Relaxed crystal structures

Nd4Ru3OsSi4 (P-4m2), relaxed in r2SCAN:
{"group": "P-4m2", "cell": {"a": 4.221, "c": 13.902}, "sites": [["Nd", "2g", 0, 0.5, 0.159], ["Nd", "2g", 0, 0.5, 0.6598], ["Ru", "1a", 0, 0, 0], ["Ru", "1b", 0.5, 0.5, 0], ["Ru", "1c", 0.5, 0.5, 0.5], ["Os", "1d", 0, 0, 0.5], ["Si", "2g", 0, 0.5, 0.4141], ["Si", "2g", 0, 0.5, 0.9147]]}

YOsSi (P-62m), relaxed in r2SCAN:
{"group": "P-62m", "cell": {"a": 7.106, "c": 3.604}, "sites": [["Y", "3g", 0.5983, 0, 0.5], ["Os", "3f", 0.2436, 0, 0], ["Si", "2c", "1/3", "2/3", 0], ["Si", "1b", 0, 0, 0.5]]}

Sc3MoIr2Si3 (Amm2), relaxed in r2SCAN:
{"group": "Amm2", "cell": {"a": 3.587, "b": 11.642, "c": 6.864}, "sites": [["Sc", "2b", 0.5, 0, 0.598], ["Sc", "4e", 0.5, 0.2972, 0.7129], ["Mo", "2a", 0, 0, 0.2546], ["Ir", "4d", 0, 0.1258, 0.8798], ["Si", "4d", 0, 0.3332, 0.005], ["Si", "2b", 0.5, 0, -0.0014]]}

ZrTcSi (P-62m), relaxed in PBEsol:
{"group": "P-62m", "cell": {"a": 6.93, "c": 3.396}, "sites": [["Zr", "3g", 0.5965, 0, 0.5], ["Tc", "3f", 0.2536, 0, 0], ["Si", "2c", "1/3", "2/3", 0], ["Si", "1b", 0, 0, 0.5]]}

LiZr2Os3Si3 (Amm2), relaxed in r2SCAN:
{"group": "Amm2", "cell": {"a": 3.332, "b": 11.954, "c": 6.818}, "sites": [["Li", "2b", 0.5, 0, 0.598], ["Zr", "4e", 0.5, 0.2962, 0.6885], ["Os", "2a", 0, 0, 0.2392], ["Os", "4d", 0, 0.1295, 0.8645], ["Si", "4d", 0, 0.3493, -0.0042], ["Si", "2b", 0.5, 0, -0.0188]]}

LiTi2Os3Si3 (Amm2), relaxed in PBEsol:
{"group": "Amm2", "cell": {"a": 3.137, "b": 11.718, "c": 6.658}, "sites": [["Li", "2b", 0.5, 0, 0.605], ["Ti", "4e", 0.5, 0.2984, 0.693], ["Os", "2a", 0, 0, 0.2528], ["Os", "4d", 0, 0.1366, 0.8699], ["Si", "4d", 0, 0.3423, -0.001], ["Si", "2b", 0.5, 0, -0.012]]}

LiHf2Os3Si3 (Amm2), relaxed in r2SCAN:
{"group": "Amm2", "cell": {"a": 3.302, "b": 11.894, "c": 6.795}, "sites": [["Li", "2b", 0.5, 0, 0.598], ["Hf", "4e", 0.5, 0.2971, 0.6887], ["Os", "2a", 0, 0, 0.2402], ["Os", "4d", 0, 0.131, 0.8655], ["Si", "4d", 0, 0.3476, -0.004], ["Si", "2b", 0.5, 0, -0.0189]]}

LiHf2Os3Si3 (Amm2), relaxed in PBEsol:
{"group": "Amm2", "cell": {"a": 3.285, "b": 11.859, "c": 6.776}, "sites": [["Li", "2b", 0.5, 0, 0.598], ["Hf", "4e", 0.5, 0.2971, 0.6886], ["Os", "2a", 0, 0, 0.2405], ["Os", "4d", 0, 0.1314, 0.8649], ["Si", "4d", 0, 0.3477, -0.0041], ["Si", "2b", 0.5, 0, -0.0191]]}

LiTi2Ru3Si3 (Amm2), relaxed in PBEsol:
{"group": "Amm2", "cell": {"a": 3.133, "b": 11.698, "c": 6.625}, "sites": [["Li", "2b", 0.5, 0, 0.605], ["Ti", "4e", 0.5, 0.299, 0.6948], ["Ru", "2a", 0, 0, 0.2538], ["Ru", "4d", 0, 0.1356, 0.8728], ["Si", "4d", 0, 0.3415, 0.0008], ["Si", "2b", 0.5, 0, -0.009]]}

Sc3Os3GeSi2 (P-62m), relaxed in r2SCAN:
{"group": "P-62m", "cell": {"a": 6.896, "c": 3.424}, "sites": [["Sc", "3g", 0.5959, 0, 0.5], ["Os", "3f", 0.2609, 0, 0], ["Si", "2c", "1/3", "2/3", 0], ["Ge", "1b", 0, 0, 0.5]]}

ScOsSi (P4/nmm), relaxed in r2SCAN:
{"group": "P4/nmm", "origin": 1, "cell": {"a": 4.147, "c": 6.092}, "sites": [["Sc", "2c", 0, 0.5, 0.3111], ["Os", "2a", 0, 0, 0], ["Si", "2c", 0, 0.5, 0.7905]]}
